Relaxed point defects in AgBa2ScO4 (P4/mmm)

Each is one defect in a periodic cell, named by the atoms that it adds and removes. Nearby atoms may have rearranged, and its site needn't be the most stable one. Unless it was free, the lattice is the bulk crystal's, which may come from another functional.

O in place of one Ag atom (Ag7Ba16O33Sc8, charge -3), relaxed in r2SCAN:
64
Lattice="-8.243 -8.243 0 8.243 -8.243 0 0 -8.243 8.4103" pbc="T T T"
Ag 0.042 -12.358 0
Ag -4.085 -12.334 0
O 6.124 -8.967 0.005
Ag -4.062 -8.24 0.001
Ag -0.01 -8.248 0.001
Ag 4.011 -8.184 0.001
Ag -4.088 -4.135 0
Ag 0.04 -4.117 0
O 0.057 -12.408 1.999
O 4.172 -12.372 2.009
O -4.083 -12.349 2.003
O 0.001 -8.252 1.996
O -4.083 -8.242 2.006
O 0.043 -4.065 2.004
Ba 6.274 -10.169 2.148
O 3.994 -8.13 2.064
O 0.196 -16.402 2.164
Ba -1.945 -14.59 2.204
Ba 2.063 -14.462 2.342
Ba 2.1 -10.288 2.335
Ba -6.194 -10.224 2.332
Ba 2.108 -6.178 2.318
Ba -2.034 -10.3 2.401
Ba -2.044 -6.176 2.373
Sc 4.143 -8.229 4.147
O 0.045 -6.16 4.129
O -2.036 -16.454 4.172
Sc 0.052 -16.475 4.17
O -4.102 -14.416 4.238
O 4.141 -14.415 4.186
Sc -8.216 -12.357 4.184
O -6.146 -12.351 4.208
Sc -4.07 -12.36 4.208
O -2.021 -12.411 4.152
Sc 0.026 -12.357 4.226
O 2.098 -12.35 4.205
Sc 4.172 -12.357 4.207
O -4.102 -10.295 4.201
O 0.058 -10.307 4.152
O 4.143 -10.293 4.201
O -2.037 -8.212 4.226
Sc 0.052 -8.231 4.24
O 2.106 -8.243 4.17
O 0.059 -18.55 4.261
O 2.107 -16.486 4.256
Sc 4.145 -16.474 4.265
O 0.047 -14.404 4.277
O 6.221 -12.413 4.262
Ba -2.027 -18.539 6.006
Ba -2.034 -14.419 6.036
Ba 2.111 -18.532 6.078
Ba -6.176 -14.463 6.071
Ba 2.113 -14.424 6.094
Ba 2.056 -10.228 6.078
Ba 6.305 -14.588 6.201
O 0.167 -8.152 6.25
O 4 -16.391 6.348
Ba -1.959 -10.155 6.27
O 0.029 -20.654 6.411
O -4.094 -16.491 6.407
O -0.03 -16.49 6.415
O -4.099 -12.361 6.402
O 0.022 -12.32 6.406
O 4.125 -12.329 6.407

O in place of one Ag atom (Ag7Ba16O33Sc8, charge -2, atomic moments summing to 0.8 μB), loosely relaxed in r2SCAN:
64
Lattice="-8.243 -8.243 0 8.243 -8.243 0 0 -8.243 8.4103" pbc="T T T"
Ag 0.034 -12.359 0.001
Ag -4.087 -12.345 0.001
Ag -4.057 -8.245 0
Ag -0.004 -8.244 0.001
Ag 4.012 -8.232 0
Ag -4.082 -4.136 0.001
Ag 0.031 -4.123 0.001
O -4.08 -12.354 2.004
O 0.041 -12.413 2.002
O 4.168 -12.378 2.004
O -4.077 -8.245 2.011
O -0.003 -8.246 1.998
O 4.002 -8.238 2.018
O 0.035 -4.067 2.002
O 0.161 -16.484 2.142
Ba -1.947 -14.576 2.185
Ba 6.295 -10.136 2.179
Ba 2.055 -14.476 2.332
Ba -6.182 -10.253 2.327
Ba 2.094 -10.314 2.338
Ba 2.096 -6.171 2.344
Ba -2.037 -10.309 2.379
Ba -2.037 -6.18 2.378
O -2.037 -16.478 4.155
Sc 0.054 -16.485 4.17
O 2.109 -16.496 4.248
Sc 4.145 -16.485 4.243
O -4.098 -14.427 4.207
O 4.143 -14.427 4.205
Sc -8.222 -12.365 4.201
O -6.147 -12.354 4.204
Sc -4.068 -12.365 4.209
O -2.022 -12.38 4.196
Sc 0.021 -12.364 4.21
O 2.096 -12.357 4.205
Sc 4.176 -12.362 4.203
O 6.22 -12.377 4.216
O -4.084 -10.301 4.209
O 0.033 -10.315 4.161
O 4.16 -10.301 4.201
O 2.109 -8.252 4.16
Sc 0.052 -8.242 4.241
Sc 4.148 -8.242 4.179
O 0.048 -6.172 4.154
O 0.034 -18.557 4.253
O 0.049 -14.414 4.256
O -2.037 -8.234 4.259
Ba -2.028 -18.554 6.036
Ba -2.027 -14.421 6.036
Ba 2.099 -18.556 6.075
Ba -6.185 -14.472 6.08
Ba 2.103 -14.414 6.068
Ba 2.063 -10.256 6.085
Ba 6.3 -14.581 6.228
Ba -1.948 -10.141 6.227
O 0.166 -8.241 6.274
O 0.024 -20.653 6.41
O -4.093 -16.487 6.399
O -0.015 -16.487 6.415
O 4.003 -16.481 6.388
O -4.095 -12.368 6.407
O 4.138 -12.355 6.408
O 0.015 -12.318 6.41
O 6.163 -16.505 8.402

O in place of one Ag atom (Ag7Ba16O33Sc8, charge +2, atomic moments summing to 0.9 μB), loosely relaxed in r2SCAN:
64
Lattice="-8.243 -8.243 0 8.243 -8.243 0 0 -8.243 8.4103" pbc="T T T"
O -7.583 -8.243 0.076
O -0.147 -16.487 1.197
O -4.112 -12.359 2.01
O 4.131 -12.37 2.01
O 0.011 -12.282 2.01
O -4.025 -8.243 2.017
O -0.002 -8.248 1.996
O 4.024 -8.243 2.011
O 0.01 -4.21 2.012
Ba -2.12 -14.377 2.311
Ba 2.086 -14.382 2.325
Ba 6.121 -10.351 2.308
Ba -6.157 -10.348 2.324
Ba -2.101 -10.332 2.326
Ba 2.074 -10.332 2.322
Ba -2.101 -6.153 2.326
Ba 2.073 -6.152 2.323
O -2.028 -16.485 4.036
Sc -0.003 -8.243 4.004
O -0.007 -18.514 4.065
O 2.02 -16.485 4.056
O -0.007 -14.457 4.066
Sc 4.119 -16.485 4.21
O -4.126 -14.426 4.2
O 4.116 -14.428 4.208
O -6.192 -12.366 4.203
Sc -4.132 -12.364 4.205
O -2.067 -12.361 4.203
Sc -0.007 -12.362 4.203
O 2.052 -12.362 4.202
Sc 4.111 -12.365 4.205
O 6.176 -12.366 4.203
Sc 8.236 -12.366 4.203
O -4.128 -10.3 4.208
O 4.119 -10.302 4.2
Sc 4.117 -8.243 4.188
O 2.021 -8.244 4.341
Sc -0.007 -16.485 4.397
O -0.005 -10.267 4.351
O -2.025 -8.244 4.374
O -0.005 -6.219 4.351
Ba -2.09 -18.576 6.079
Ba 2.082 -18.574 6.083
Ba -6.134 -14.394 6.083
Ba -2.09 -14.395 6.078
Ba 2.082 -14.395 6.082
Ba 6.14 -14.379 6.097
Ba -2.101 -10.35 6.101
Ba 2.108 -10.336 6.086
O -0.022 -20.523 6.394
O -4.044 -16.485 6.389
O -0.031 -16.48 6.409
O 4.007 -16.485 6.393
O -4.152 -12.365 6.398
O -0.023 -12.44 6.394
O 4.092 -12.362 6.398
O -0.038 -8.243 7.298
Ag 4.111 -20.612 8.408
Ag -0.009 -20.502 8.407
Ag -4.006 -16.485 8.407
Ag -0.019 -16.484 8.408
Ag 3.987 -16.485 8.408
Ag -0.01 -12.468 8.408
Ag 4.109 -12.357 8.408

O in place of one Ba atom (Ag8Ba15O33Sc8, charge -2), loosely relaxed in r2SCAN:
64
Lattice="-8.243 -8.243 0 8.243 -8.243 0 0 -8.243 8.4103" pbc="T T T"
Ag 0.005 -16.488 0.041
Ag -4.103 -12.374 0.041
Ag 0.003 -12.363 0.045
Ag 4.175 -12.352 0.046
Ag -4.062 -8.266 0.046
Ag 0.048 -8.229 0.046
Ag 4.135 -8.237 0.044
Ag 0.047 -4.148 0.045
O -0.082 -16.712 2.025
O 4.304 -12.226 2.037
O -0.08 -12.141 2.03
O -3.939 -8.388 2.037
O -4.092 -12.369 2.053
O 0.055 -8.195 2.061
O 4.153 -8.241 2.056
O 0.056 -4.178 2.061
Ba -1.919 -14.427 2.298
Ba -6.131 -10.285 2.369
Ba -2.046 -10.303 2.382
Ba 2.109 -10.331 2.373
Ba 6.195 -10.308 2.382
Ba -2.077 -6.183 2.386
Ba 2.117 -6.187 2.403
Sc 0.069 -16.464 4.145
Sc 4.13 -12.4 4.136
Sc -4.114 -8.212 4.134
O 0.033 -18.547 4.235
O -4.098 -14.427 4.248
O -0.044 -14.428 4.249
Sc -8.211 -12.358 4.23
O -6.149 -12.364 4.243
Sc 0.069 -12.389 4.165
O 0.031 -10.307 4.235
Sc 0.031 -8.252 4.232
O 2.094 -8.247 4.244
O 2.097 -16.59 4.288
Sc -4.081 -16.475 4.252
O -2.019 -16.494 4.258
O 4.227 -14.427 4.269
Sc -4.081 -12.379 4.253
O -2.02 -12.361 4.254
O 6.222 -12.359 4.258
O 2.098 -12.266 4.29
O -4.083 -10.31 4.257
O 4.164 -10.301 4.258
O -2.023 -8.25 4.256
O 0.042 -6.183 4.328
Ba 2.11 -14.43 5.948
Ba -2.023 -18.543 6.082
Ba 2.113 -18.511 6.114
Ba -2.003 -14.428 6.08
Ba 6.203 -14.424 6.143
Ba -2.031 -10.309 6.073
Ba 2.119 -10.338 6.106
Ba -6.208 -14.426 6.219
O -4.124 -16.455 6.449
O -4.126 -12.401 6.448
O 0.067 -8.408 6.449
O 0.071 -20.444 6.455
O 0.032 -16.482 6.453
O 4.155 -16.485 6.454
O 0.029 -12.371 6.452
O 4.16 -12.368 6.451
O -0.274 -22.667 8.328

O in place of one Ba atom (Ag8Ba15O33Sc8, charge -4), loosely relaxed in r2SCAN:
64
Lattice="-8.243 -8.243 0 8.243 -8.243 0 0 -8.243 8.4103" pbc="T T T"
O -1.061 -14.433 0.018
Ag -4.109 -12.37 0.04
Ag 0.041 -12.327 0.035
Ag -8.197 -8.286 0.036
Ag -4.04 -8.265 0.047
Ag 0.04 -8.204 0.049
Ag 4.132 -8.239 0.038
Ag 0.043 -4.164 0.048
Ag -4.043 -4.102 0.048
O 4.325 -12.218 2.038
O -3.917 -8.391 2.037
O -0.012 -16.749 2.076
O -4.085 -12.378 2.059
O -0.018 -12.111 2.077
O 0.053 -8.211 2.059
O 4.154 -8.236 2.058
O 0.054 -4.157 2.058
Ba -1.932 -14.428 2.286
Ba -6.161 -10.267 2.344
Ba -2.001 -10.306 2.376
Ba 2.079 -10.349 2.351
Ba 6.243 -10.304 2.372
Ba -2.039 -6.186 2.42
Ba 2.1 -6.181 2.406
Sc 0.083 -16.464 4.097
Sc 0.082 -12.391 4.099
Sc 4.139 -12.389 4.142
Sc -4.106 -8.222 4.143
Sc -4.07 -16.487 4.229
O 4.192 -14.427 4.233
Sc -4.069 -12.367 4.23
O -6.129 -12.34 4.205
O 6.231 -12.345 4.247
O 2.114 -8.269 4.202
Sc 0.053 -20.598 4.292
O 0.03 -18.546 4.263
O 2.108 -16.603 4.294
O -2.011 -16.504 4.275
O -4.146 -14.427 4.303
O -0.004 -14.427 4.285
O -2.011 -12.352 4.277
O 2.109 -12.255 4.291
O -4.059 -10.311 4.26
O 0.03 -10.309 4.259
O 4.188 -10.3 4.262
O -2.013 -8.263 4.251
Sc 0.052 -8.257 4.292
O 0.083 -6.184 4.261
Ba 2.11 -14.428 5.945
Ba -1.995 -18.55 6.094
Ba 2.095 -18.53 6.127
Ba -1.977 -14.427 6.062
Ba -1.996 -10.303 6.082
Ba 2.094 -10.323 6.121
Ba -6.187 -14.427 6.192
Ba 6.215 -14.424 6.154
O 0.153 -20.505 6.38
O 4.132 -16.5 6.442
O 4.134 -12.352 6.443
O 0.157 -8.351 6.38
O -4.113 -16.471 6.451
O 0.025 -16.475 6.463
O -4.114 -12.384 6.452
O 0.026 -12.376 6.462

O in place of one Ba atom (Ag8Ba15O33Sc8, charge -3, atomic moments summing to 0.8 μB), loosely relaxed in r2SCAN:
64
Lattice="-8.243 -8.243 0 8.243 -8.243 0 0 -8.243 8.4103" pbc="T T T"
Ag -4.115 -12.367 0.043
Ag 0.018 -12.293 0.035
Ag -4.051 -8.268 0.046
Ag 4.127 -8.243 0.043
Ag -4.05 -4.1 0.047
Ag 0.018 -0.074 0.034
Ag 0.047 -8.211 0.05
Ag 0.047 -4.157 0.051
O 4.319 -12.222 2.038
O -3.925 -8.39 2.036
O -0.052 -16.735 2.05
O -4.089 -12.38 2.056
O -0.053 -12.121 2.052
O 0.057 -8.206 2.064
O 4.154 -8.233 2.056
O 0.058 -4.165 2.064
Ba -1.915 -14.428 2.285
Ba -6.154 -10.288 2.362
Ba -2.017 -10.302 2.373
Ba 2.089 -10.325 2.362
Ba 6.228 -10.309 2.375
Ba -2.046 -6.185 2.41
Ba 2.097 -6.185 2.417
Sc 0.074 -16.464 4.108
Sc 0.074 -12.39 4.11
Sc 4.132 -12.397 4.133
Sc -4.111 -8.215 4.133
O 0.029 -18.545 4.25
Sc -4.075 -16.478 4.24
O -6.14 -12.35 4.23
Sc -4.075 -12.375 4.241
O 0.028 -10.309 4.249
O 2.103 -8.26 4.231
Sc 0.039 -20.597 4.276
O 2.101 -16.6 4.288
O -2.017 -16.493 4.258
O -4.129 -14.427 4.283
O -0.026 -14.427 4.255
O 4.21 -14.427 4.257
O -2.017 -12.361 4.258
O 6.222 -12.354 4.257
O 2.102 -12.257 4.286
O -4.069 -10.311 4.259
O 4.175 -10.301 4.259
O -2.021 -8.257 4.256
Sc 0.038 -8.257 4.275
O 0.059 -6.184 4.299
Ba 2.095 -14.428 5.939
Ba -2.003 -18.538 6.087
Ba 2.1 -18.515 6.119
Ba -1.977 -14.427 6.067
Ba 6.21 -14.427 6.137
Ba -2.004 -10.314 6.085
Ba 2.099 -10.339 6.115
Ba -6.206 -14.426 6.207
O 0.099 -20.474 6.41
O -4.12 -16.465 6.449
O 0.099 -8.38 6.409
O 0.029 -16.474 6.462
O 4.145 -16.492 6.452
O -4.118 -12.39 6.45
O 0.029 -12.378 6.461
O 4.146 -12.36 6.453
O -0.594 -22.67 8.383

O in place of one Sc atom (Ag8Ba16O33Sc7, charge +1, atomic moments summing to 1.8 μB), loosely relaxed in r2SCAN:
64
Lattice="-8.243 -8.243 0 8.243 -8.243 0 0 -8.243 8.4103" pbc="T T T"
Ag 0.002 -12.423 0.017
Ag 4.101 -12.348 0.005
Ag 4.159 -8.255 0.016
Ag -0.018 -8.241 0.149
O 0.095 -16.574 1.773
O -0.004 -12.475 2.041
O -4.105 -12.377 1.993
O 4.117 -12.354 2.011
O -4.081 -8.257 1.978
O 4.225 -8.229 2.04
O 0.017 -4.146 1.973
O 0.052 -8.293 2.122
Ba -2.187 -14.309 2.216
Ba 2.038 -14.543 2.326
Ba -2.107 -10.299 2.312
Ba 2.08 -10.337 2.3
Ba 6.294 -10.297 2.328
Ba -2.07 -6.183 2.309
Ba 2.042 -6.145 2.317
Ba -6.294 -10.21 2.366
O -0.481 -16.012 4.027
O -0.071 -18.611 4.2
O 2.111 -16.412 4.194
O -1.85 -16.262 4.181
O -0.234 -14.643 4.19
O -4.102 -14.435 4.2
O 4.145 -14.435 4.19
O 2.024 -12.468 4.193
O -6.191 -12.378 4.202
Sc -4.145 -12.351 4.233
O -2.062 -12.39 4.199
Sc 4.113 -12.364 4.191
O 6.18 -12.409 4.192
Sc -0.024 -12.305 4.198
O -4.122 -10.304 4.198
O 0.023 -10.347 4.213
O 4.225 -10.276 4.193
Sc -4.09 -8.259 4.193
O -2.054 -8.267 4.21
Sc 0 -8.253 4.193
O 2.095 -8.285 4.22
Sc 4.052 -8.229 4.197
O 0.015 -6.199 4.192
Sc 0.005 -4.162 4.206
Ba 1.903 -18.39 6.019
Ba -1.93 -18.498 6.07
Ba 2.013 -14.556 6.071
Ba -6.19 -14.389 6.083
Ba 6.16 -14.412 6.073
Ba -2.107 -10.302 6.088
Ba 2.101 -10.343 6.1
Ba -2.122 -14.376 6.213
O -0.024 -12.478 6.35
O -0.021 -8.248 6.295
O -0.019 -20.632 6.416
O -4.031 -16.487 6.353
O 4.109 -16.489 6.414
O -4.138 -12.369 6.403
O 4.079 -12.342 6.38
O -0.078 -16.427 6.62
Ag -0.036 -8.213 8.256
Ag -4.07 -16.509 8.376
Ag 0.015 -12.42 8.372
Ag 4.092 -12.346 8.388

O in place of one Sc atom (Ag8Ba16O33Sc7, charge -1), loosely relaxed in r2SCAN:
64
Lattice="-8.243 -8.243 0 8.243 -8.243 0 0 -8.243 8.4103" pbc="T T T"
Ag 0.006 -12.401 0.023
Ag 4.112 -12.346 0.009
Ag 4.153 -8.249 0.022
Ag 0.025 -8.266 0.191
O 0.014 -16.47 1.719
O -4.068 -12.407 1.998
O -0.007 -12.441 2.038
O 4.139 -12.337 2.015
O -4.084 -8.239 1.983
O 4.193 -8.235 2.038
O 0.001 -4.153 1.983
Ba -2.083 -14.409 2.247
O 0.091 -8.311 2.15
Ba -2.094 -10.308 2.326
Ba 2.105 -10.348 2.321
Ba 2.061 -6.153 2.331
Ba 1.974 -14.575 2.375
Ba 6.335 -10.225 2.375
Ba -6.363 -10.14 2.427
Ba -2.067 -6.174 2.358
O -0.06 -18.639 4.206
O 2.154 -16.424 4.203
O -1.934 -16.278 4.224
O -0.468 -16.028 4.182
O -0.22 -14.559 4.216
O -4.111 -14.428 4.204
O 4.195 -14.428 4.199
O 2.04 -12.465 4.199
O -6.181 -12.391 4.203
O -2.058 -12.368 4.204
Sc 4.142 -12.387 4.21
O 6.186 -12.428 4.208
Sc -4.14 -12.346 4.204
Sc -0.015 -12.334 4.205
O 0.05 -10.374 4.199
O -4.102 -10.306 4.198
O 4.219 -10.283 4.212
O -2.029 -8.294 4.19
Sc 0.023 -8.268 4.198
O 2.129 -8.286 4.213
Sc -4.096 -8.24 4.189
Sc 4.089 -8.227 4.207
O 0.041 -6.214 4.199
Sc -0.003 -4.146 4.208
Ba -1.9 -18.468 6.039
Ba 1.888 -18.369 5.978
Ba 1.981 -14.576 6.032
Ba 6.182 -14.429 6.048
Ba -6.18 -14.39 6.076
Ba -2.091 -10.3 6.073
Ba 2.105 -10.348 6.083
Ba -2.082 -14.396 6.172
O 0.034 -8.313 6.247
O -0.014 -20.646 6.428
O -4.063 -16.471 6.376
O 4.149 -16.479 6.425
O -4.097 -12.403 6.408
O -0.019 -12.428 6.373
O 4.095 -12.36 6.394
O -0.024 -16.464 6.679
Ag 0.031 -8.272 8.208
Ag -4.1 -16.498 8.389
Ag 0.011 -12.387 8.387
Ag 4.111 -12.36 8.4

O in place of one Sc atom (Ag8Ba16O33Sc7, charge -3), loosely relaxed in r2SCAN:
64
Lattice="-8.243 -8.243 0 8.243 -8.243 0 0 -8.243 8.4103" pbc="T T T"
Ag -4.205 -8.225 0.01
Ag 0.102 -8.283 0.148
O 0.003 -16.455 1.768
O -4.007 -12.44 1.972
O 0.052 -12.352 1.993
O 4.185 -12.308 1.996
O 4.147 -8.255 1.967
O -3.954 -8.218 1.996
O 0.032 -4.194 1.97
O -0.078 -8.149 2.101
Ba -2.035 -10.274 2.295
Ba 2.174 -10.293 2.331
Ba -2.062 -6.191 2.305
Ba 2.155 -6.23 2.299
Ba 1.924 -14.551 2.421
Ba -1.893 -14.496 2.384
Ba 6.289 -10.282 2.363
Ba -6.366 -10.103 2.398
O -1.991 -16.536 3.946
O 2.18 -16.481 4.138
O -6.122 -12.424 4.103
Sc -4.083 -12.354 4.09
O -4.079 -10.308 4.114
O 0.062 -10.276 4.125
O 2.118 -8.23 4.099
Sc 0.058 -4.176 4.109
O 0.022 -18.691 4.186
O -4.014 -14.419 4.223
O 4.168 -14.422 4.176
Sc 4.157 -12.376 4.232
O 6.225 -12.44 4.189
O -2.024 -12.26 4.2
Sc 0.056 -12.318 4.155
O 2.112 -12.334 4.166
O 4.2 -10.301 4.237
Sc -4.08 -8.24 4.16
O -2.018 -8.249 4.207
Sc 0.052 -8.238 4.176
O 0.044 -6.204 4.206
Sc -4.086 -16.484 4.346
O -0.033 -14.293 4.261
O -2.301 -16.407 5.365
Ba 2.041 -18.49 5.948
Ba 1.902 -14.661 5.97
Ba 6.207 -14.456 6.042
Ba -2.045 -10.254 6.026
Ba -1.773 -18.696 6.094
Ba -6.164 -14.372 6.052
Ba 2.076 -10.34 6.075
Ba -1.943 -14.12 6.153
O 0.001 -8.284 6.265
O 0.075 -20.711 6.404
O 4.195 -16.51 6.366
O 4.183 -12.386 6.385
O -4.108 -12.317 6.386
O 0.026 -12.223 6.399
O -4.666 -16.469 6.495
O 0.333 -16.685 6.661
Ag 0.014 -8.239 8.239
Ag 0.085 -20.658 8.407
Ag 4.123 -20.557 8.401
Ag 4.175 -16.497 8.376
Ag 4.17 -12.404 8.383
Ag 0.075 -12.323 8.394

O in place of one Sc atom (Ag8Ba16O33Sc7, charge -2, atomic moments summing to 0.9 μB), loosely relaxed in r2SCAN:
64
Lattice="-8.243 -8.243 0 8.243 -8.243 0 0 -8.243 8.4103" pbc="T T T"
Ag 4.187 -8.247 0.013
Ag 0.027 -8.26 0.148
O -0.007 -16.468 1.741
O -4.038 -12.411 1.994
O 0.056 -12.31 1.99
O 4.18 -12.33 1.999
O 4.21 -8.25 2.024
O -4.009 -8.236 1.982
O 0.045 -4.211 1.987
O 0.01 -8.191 2.102
Ba -1.904 -14.388 2.31
Ba 6.313 -10.37 2.303
Ba -2.059 -10.292 2.324
Ba 2.141 -10.316 2.32
Ba -2.065 -6.196 2.32
Ba 2.135 -6.187 2.307
Ba 1.898 -14.573 2.425
Ba -6.37 -10.13 2.428
O -1.855 -16.509 3.786
O 0.074 -10.266 4.147
O 2.145 -8.238 4.126
O -0.046 -18.696 4.21
O 2.165 -16.483 4.177
O -3.959 -14.436 4.225
O 4.143 -14.434 4.185
O -0.059 -14.275 4.235
O 6.21 -12.482 4.212
O -6.138 -12.438 4.161
Sc 4.142 -12.393 4.202
Sc -4.1 -12.341 4.155
Sc 0.043 -12.302 4.172
O 2.102 -12.306 4.178
O -2.035 -12.239 4.219
O -4.103 -10.299 4.163
O 4.271 -10.294 4.225
Sc -4.095 -8.244 4.179
O -2.02 -8.245 4.206
Sc 0.051 -8.241 4.183
O 0.065 -6.216 4.201
Sc 0.045 -4.183 4.163
Sc -4.118 -16.487 4.257
O -2.008 -16.454 5.125
Ba 1.941 -18.426 5.96
Ba 1.895 -14.6 5.968
Ba -2.058 -10.251 6.045
Ba -1.902 -18.763 6.141
Ba 6.19 -14.47 6.051
Ba -6.143 -14.391 6.076
Ba 2.1 -10.335 6.077
Ba -1.946 -14.156 6.152
O 0.055 -8.276 6.257
O 0.043 -20.717 6.41
O -4.364 -16.481 6.415
O 4.153 -16.494 6.412
O 4.136 -12.383 6.396
O -4.122 -12.338 6.395
O 0.025 -12.226 6.41
O 0.112 -16.569 6.636
Ag 0.031 -8.247 8.218
Ag 0.074 -20.644 8.407
Ag 4.126 -20.571 8.405
Ag -4.159 -16.481 8.397
Ag 4.143 -12.399 8.401
Ag 0.066 -12.331 8.406

Ag in place of one O atom (Ag9Ba16O31Sc8, charge +1), loosely relaxed in r2SCAN:
64
Lattice="-8.243 -8.243 0 8.243 -8.243 0 0 -8.243 8.4103" pbc="T T T"
Ag -0.009 -12.37 0.005
Ag -4.171 -12.3 0.005
Ag -4.173 -4.187 0.004
Ag -0.008 -4.118 0.005
Ag -0.036 -8.243 0.08
Ag -0.587 -16.487 2.038
O 4.068 -12.458 2.016
O -0.021 -12.365 2.018
O -4.177 -12.273 2.017
O -4.129 -8.245 2.003
O 0.002 -8.245 2.042
O 4.07 -8.243 1.978
O -0.02 -4.123 2.018
Ba -2.259 -14.099 2.274
Ba 5.988 -10.632 2.276
Ba 2.026 -10.32 2.333
Ba 2.027 -6.168 2.33
Ba 2.103 -14.394 2.361
Ba -6.144 -10.337 2.35
Ba -2.08 -10.256 2.352
Ba -2.081 -6.232 2.353
O -1.949 -16.487 3.901
O 2.12 -8.243 4.143
Sc 4.174 -8.244 4.086
Sc 0 -20.599 4.216
O -0.004 -18.514 4.202
O 2.025 -16.489 4.211
Sc 4.106 -16.487 4.25
O -0.007 -14.459 4.197
O -4.092 -14.409 4.186
O -6.186 -12.355 4.234
Sc 0 -12.375 4.215
O 2.057 -12.374 4.232
O 6.167 -12.401 4.229
O -2.077 -12.33 4.227
O 0.009 -10.32 4.171
O 4.152 -10.321 4.185
O -2.068 -8.244 4.197
Sc 0.027 -8.244 4.163
O 0.011 -6.168 4.171
O 4.106 -14.435 4.257
Sc 4.097 -12.399 4.274
Sc -4.145 -12.333 4.275
O -4.14 -10.296 4.255
Sc 0.04 -16.486 4.576
Ba -6.163 -14.461 6.023
Ba 2.079 -10.268 6.018
Ba -2.105 -18.6 6.093
Ba 2.098 -18.61 6.14
Ba 6.247 -14.472 6.087
Ba -2.104 -14.374 6.091
Ba 2.095 -14.362 6.129
Ba -1.996 -10.258 6.085
O 0.097 -8.243 6.203
O -0.017 -20.6 6.404
O -3.989 -16.487 6.354
O 4.112 -16.489 6.397
O -4.139 -12.371 6.414
O -0.017 -12.375 6.404
O 4.104 -12.357 6.413
O -0.088 -16.482 6.523
Ag -7.937 -16.489 8.206
Ag -4.103 -16.488 8.385
Ag 4.114 -16.488 8.398

Ag in place of one O atom (Ag9Ba16O31Sc8, charge +3), loosely relaxed in r2SCAN:
64
Lattice="-8.243 -8.243 0 8.243 -8.243 0 0 -8.243 8.4103" pbc="T T T"
Ag 4.002 -12.373 0.047
Ag -0.134 -8.245 0.009
Ag 4.003 -4.114 0.047
Ag -0.043 -12.37 0.078
Ag -6.159 -8.243 0.119
Ag 4.064 -8.245 0.098
Ag -0.044 -4.119 0.078
Ag 7.712 -8.243 0.5
O -4.483 -8.244 1.528
O -0.057 -8.245 2.026
O 3.986 -12.433 2.06
O -4.256 -12.297 2.06
O -0.08 -12.28 2.091
O 4.04 -8.245 2.103
O -0.08 -4.211 2.09
Ba -2.211 -14.199 2.306
Ba 6.033 -10.533 2.299
Ba 2.016 -10.343 2.34
Ba 2.017 -6.145 2.343
Ba 1.982 -14.307 2.429
Ba -6.261 -10.424 2.435
Ba -2.211 -10.294 2.366
Ba -2.211 -6.195 2.372
O -0.959 -16.487 2.473
Sc -0.058 -8.244 4.034
O 1.936 -16.485 4.135
O 4 -14.469 4.215
O -4.066 -14.421 4.217
Sc 8.157 -12.41 4.237
Sc -0.087 -12.322 4.237
O -4.241 -10.261 4.216
O 4.178 -10.309 4.216
Sc 3.992 -8.243 4.2
O -0.197 -18.559 4.304
Sc -0.03 -16.487 4.322
O -0.195 -14.414 4.304
O 6.104 -12.489 4.268
O -6.26 -12.374 4.266
O 1.983 -12.358 4.266
Sc 4.051 -12.393 4.305
Sc -4.192 -12.337 4.306
O -2.139 -12.238 4.268
O -0.048 -10.249 4.348
O -2.14 -8.245 4.28
O -0.048 -6.24 4.348
O 2.022 -8.245 4.368
Sc 4.013 -16.486 4.471
O -3.383 -16.486 6.082
Ba -6.261 -14.339 6.113
Ba 1.982 -10.391 6.116
Ba -2.067 -18.765 6.217
Ba 1.945 -18.592 6.188
Ba 1.947 -14.382 6.192
Ba 6.144 -14.43 6.167
Ba -2.067 -14.209 6.21
Ba -2.098 -10.3 6.172
O -0.104 -16.487 6.412
O 4.047 -12.438 6.447
O -4.196 -12.29 6.448
O -0.028 -20.676 6.475
O 4.001 -16.486 6.492
O -0.028 -12.296 6.474
O 0.426 -8.243 7.126
Ag -3.592 -16.486 8.098

Ag in place of one O atom (Ag9Ba16O31Sc8, charge -1), loosely relaxed in r2SCAN:
64
Lattice="-8.243 -8.243 0 8.243 -8.243 0 0 -8.243 8.4103" pbc="T T T"
Ag -4.115 -12.365 0.045
Ag 4.121 -12.363 0.046
Ag 0.003 -12.35 0.026
Ag -4.103 -8.247 0.024
Ag 0.005 -8.25 0.031
Ag 4.106 -8.247 0.022
Ag 0.001 -4.147 0.026
Ag 0.017 -15.206 0.112
Ag -0.001 -1.303 0.121
O -4.105 -8.25 2.034
O 4.13 -8.25 2.034
O 0.003 -8.249 2.023
O -4.115 -12.359 2.058
O 4.123 -12.363 2.06
O 0.012 -12.184 2.077
O 0.014 -4.307 2.075
Ba -2.152 -14.354 2.395
Ba 2.14 -14.342 2.387
Ba -6.109 -10.386 2.384
Ba 6.091 -10.382 2.384
Ba -2.019 -10.288 2.362
Ba 2.012 -10.295 2.367
Ba -2.025 -6.202 2.366
Ba 2.019 -6.197 2.372
O -0.003 -18.503 4.079
O -2.026 -16.492 4.14
O 2.027 -16.488 4.125
O 0 -14.473 4.068
Sc 0.001 -20.596 4.213
Sc -4.112 -16.485 4.222
Sc 4.111 -16.487 4.224
Sc 0 -12.381 4.22
O -2.079 -8.246 4.194
O 2.079 -8.247 4.196
O 0.001 -6.169 4.249
O -4.127 -14.424 4.253
O 4.124 -14.426 4.269
Sc -4.119 -12.363 4.263
O -2.066 -12.372 4.25
O 2.067 -12.378 4.258
Sc 4.122 -12.37 4.268
O 6.176 -12.355 4.255
O -6.176 -12.35 4.254
O -4.125 -10.306 4.269
O 0.004 -10.32 4.262
O 4.118 -10.307 4.26
Sc -0.001 -8.244 4.295
Sc 0.007 -16.486 4.429
Ba -2.072 -18.587 6.13
Ba 2.086 -18.588 6.128
Ba -6.186 -14.445 6.077
Ba -2.076 -14.381 6.107
Ba 2.084 -14.384 6.122
Ba 6.218 -14.446 6.08
Ba -2.036 -10.288 6.075
Ba 2.057 -10.28 6.089
O -0.021 -8.235 6.311
O -0.01 -20.44 6.378
O -4.08 -16.484 6.417
O 0.01 -16.483 6.43
O 4.059 -16.486 6.42
O -0.009 -12.538 6.38
O -4.128 -12.378 6.448
O 4.117 -12.355 6.448
